Relaxed surfaces of ZnTiO3 (R-3)

Miller indices refer to the conventional cell with roughly a = 5.1 Å, c = 13.9 Å. A slab's termination, or an adsorbate's site, needn't be the most stable one. Unless it was free, the lattice is the bulk crystal's, which may come from another functional.

A (0001) slab with NH3 added as an adsorbate (H3NO36Ti12Zn12), relaxed in r2SCAN+U with the first 18 atoms held:
64
Lattice="0 8.7977 0 -7.6191 4.3989 0 0 0 23.182" pbc="T T F"
Zn 0.001 0 6.7
Zn -2.54 4.4 6.699
Zn -5.079 8.799 6.699
O -0.971 1.577 6.944
O -3.428 2.774 6.936
O -5.765 4.446 6.935
O -0.686 4.446 6.934
O -3.511 5.976 6.943
O -5.968 7.173 6.935
O -0.889 7.172 6.935
O -3.225 8.845 6.934
O -6.051 10.375 6.944
Ti -0.003 2.932 7.768
Ti -2.543 7.331 7.768
Ti -5.082 11.729 7.769
Ti -5.085 5.866 8.233
Ti -0.006 5.867 8.234
Ti -2.545 10.266 8.233
O -1.585 2.855 9.106
O -4.364 4.337 9.117
O -6.763 6.001 9.114
O -1.686 6.003 9.112
O -4.122 7.255 9.104
O -6.909 8.739 9.116
O -1.831 8.736 9.113
O -4.228 10.395 9.116
O -6.665 11.659 9.108
Zn -2.54 4.4 10.007
Zn -5.086 8.789 10.008
Zn -0.013 8.8 10.008
Zn -5.081 2.937 10.668
Zn -0.001 2.937 10.712
Zn -2.541 7.335 10.675
O -0.866 1.316 11.558
O -3.266 2.993 11.579
O -6.037 4.472 11.587
O -0.976 4.491 11.566
O -3.399 5.742 11.585
O -5.78 7.401 11.558
O -0.729 7.392 11.586
O -3.494 8.869 11.596
O -5.939 10.14 11.583
Ti -2.534 1.471 12.459
Ti -5.088 5.872 12.458
Ti -0.005 5.859 12.46
Ti 0 0.014 12.916
Ti -2.538 4.394 12.916
Ti -5.094 8.8 12.918
O -1.847 2.887 13.731
O -6.659 5.771 13.721
O -6.746 8.949 13.735
O -4.192 4.565 13.763
O -1.572 5.746 13.765
O -4.412 7.289 13.773
O -1.649 8.971 13.778
O -4.114 10.147 13.758
O -6.949 11.692 13.767
Zn -2.547 7.336 13.894
Zn -5.088 11.732 13.906
Zn -0.003 2.938 14.266
N -0.096 2.791 16.333
H -0.897 2.212 16.558
H -6.881 6.746 16.698
H -0.211 3.693 16.779

A (0001) slab with NH3 added as an adsorbate (H3NO36Ti12Zn12), relaxed in r2SCAN+U with the first 18 atoms held:
64
Lattice="0 8.7977 0 -7.6191 4.3989 0 0 0 23.182" pbc="T T F"
Zn 0.001 0 6.7
Zn -2.54 4.4 6.699
Zn -5.079 8.799 6.699
O -0.971 1.577 6.944
O -3.428 2.774 6.936
O -5.765 4.446 6.935
O -0.686 4.446 6.934
O -3.511 5.976 6.943
O -5.968 7.173 6.935
O -0.889 7.172 6.935
O -3.225 8.845 6.934
O -6.051 10.375 6.944
Ti -0.003 2.932 7.768
Ti -2.543 7.331 7.768
Ti -5.082 11.729 7.769
Ti -5.085 5.866 8.233
Ti -0.006 5.867 8.234
Ti -2.545 10.266 8.233
O -1.585 2.855 9.107
O -4.366 4.337 9.113
O -6.763 6.002 9.114
O -1.685 6.004 9.111
O -4.121 7.255 9.104
O -6.909 8.74 9.116
O -1.83 8.736 9.115
O -4.228 10.393 9.116
O -6.664 11.656 9.111
Zn -2.544 4.403 10.002
Zn -5.086 8.788 10.011
Zn -0.011 8.801 10.003
Zn -0.004 2.941 10.712
Zn -2.542 7.339 10.677
Zn -5.087 11.73 10.667
O -0.872 1.314 11.558
O -3.27 2.991 11.568
O -6.041 4.473 11.576
O -0.971 4.498 11.566
O -3.402 5.738 11.571
O -5.782 7.407 11.557
O -0.732 7.392 11.597
O -3.491 8.87 11.609
O -5.939 10.14 11.599
Ti -2.534 1.489 12.459
Ti -5.091 5.875 12.452
Ti -0.006 5.859 12.473
Ti -7.612 4.42 12.909
Ti -2.54 4.407 12.907
Ti -5.093 8.798 12.929
O -1.845 2.901 13.704
O -6.657 5.781 13.699
O -4.196 4.567 13.753
O -1.576 5.754 13.762
O -4.401 7.287 13.765
O -6.749 8.932 13.758
O -1.629 8.993 13.82
O -4.11 10.148 13.766
O -6.946 11.699 13.77
Zn -2.536 7.355 13.903
Zn -5.086 11.732 13.916
Zn 0 2.949 14.317
H -1.116 1.357 15.704
N -0.538 2.095 16.112
H -7.409 6.062 16.638
H -1.116 2.641 16.738
